Relaxed structures: Pm-3m Sr3BiN(110) on P21/m ZrS3(001)

1 cell of Sr3BiN(110) on 2 of ZrS3(001), with [001] along [100]; the film is strained by −1.3% and −1.3% in the plane and +0.7% along its normal. The learned potential PET-MAD placed the film on the substrate, for up to three pairs of terminations. DFT then relaxed up to 6 Å on each side of the interface, with the rest of the substrate held and the rest of the film rigid, and the same atoms of each slab alone.

The interface (Bi6N6S36Sr18Zr12), relaxed in r2SCAN+rVV10:
78
Lattice="0 5.1429 0 -7.2734 0 0 0 0 60.48" pbc="T T F"
S -6.37 1.978 6.558
S -2.734 1.978 6.558
S -6.364 5.057 6.552
S -2.727 5.057 6.552
Zr -4.548 0.947 8.127
Zr -0.911 0.947 8.127
S -4.546 3.519 9.04
S -0.909 3.519 9.04
S -6.365 0.942 9.991
S -2.728 0.942 9.991
Zr -6.364 3.515 10.902
Zr -2.728 3.515 10.902
S -4.546 2.474 12.462
S -0.909 2.474 12.462
S -4.546 4.537 12.482
S -0.909 4.537 12.482
S -6.364 1.086 15.502
S -2.728 1.086 15.502
S -6.364 3.149 15.522
S -2.728 3.149 15.522
Zr -4.546 2.108 17.082
Zr -0.909 2.108 17.082
S -4.546 4.681 17.979
S -0.909 4.681 17.979
S -6.364 2.108 18.952
S -2.728 2.108 18.952
Zr -6.364 4.681 19.849
Zr -2.728 4.681 19.849
S -4.546 0.56 21.429
S -0.909 0.56 21.429
S -4.546 3.64 21.409
S -0.909 3.64 21.409
S -6.364 2.251 24.448
S -2.728 2.251 24.448
S -6.364 4.315 24.468
S -2.728 4.315 24.468
Zr -4.546 3.274 26.028
Zr -0.909 3.274 26.028
S -4.543 0.703 26.933
S -0.912 0.703 26.976
S -6.375 3.273 27.883
S -2.718 3.273 27.892
Zr -6.31 0.702 28.826
Zr -2.782 0.702 28.845
S -4.568 1.973 30.289
S -4.568 4.573 30.29
S -0.896 1.737 30.405
S -0.896 4.809 30.404
Sr -2.88 3.271 32.371
Sr -5.391 0.7 33.2
N -4.938 3.269 33.92
Bi -1.605 0.699 34.218
Sr -6.951 3.27 35.539
Sr -3.42 3.269 35.846
Sr -1.455 0.698 37.622
Bi -5.147 0.698 37.734
N -1.491 3.269 37.703
Sr -6.951 3.269 39.483
Sr -3.314 3.269 39.483
Sr -5.133 0.698 41.337
Bi -1.496 0.698 41.337
N -5.133 3.269 41.337
Sr -6.951 3.269 43.192
Sr -3.314 3.269 43.192
Bi -5.133 0.698 45.047
Sr -1.496 0.698 45.047
N -1.496 3.269 45.047
Sr -6.951 3.269 46.901
Sr -3.314 3.269 46.901
Sr -5.133 0.698 48.756
Bi -1.496 0.698 48.756
N -5.133 3.269 48.756
Sr -7.072 3.268 50.46
Sr -3.415 3.269 50.765
Bi -5.231 0.701 52.314
N -1.28 3.267 52.49
Sr -1.734 0.7 52.597
Sr -6.671 3.272 53.876
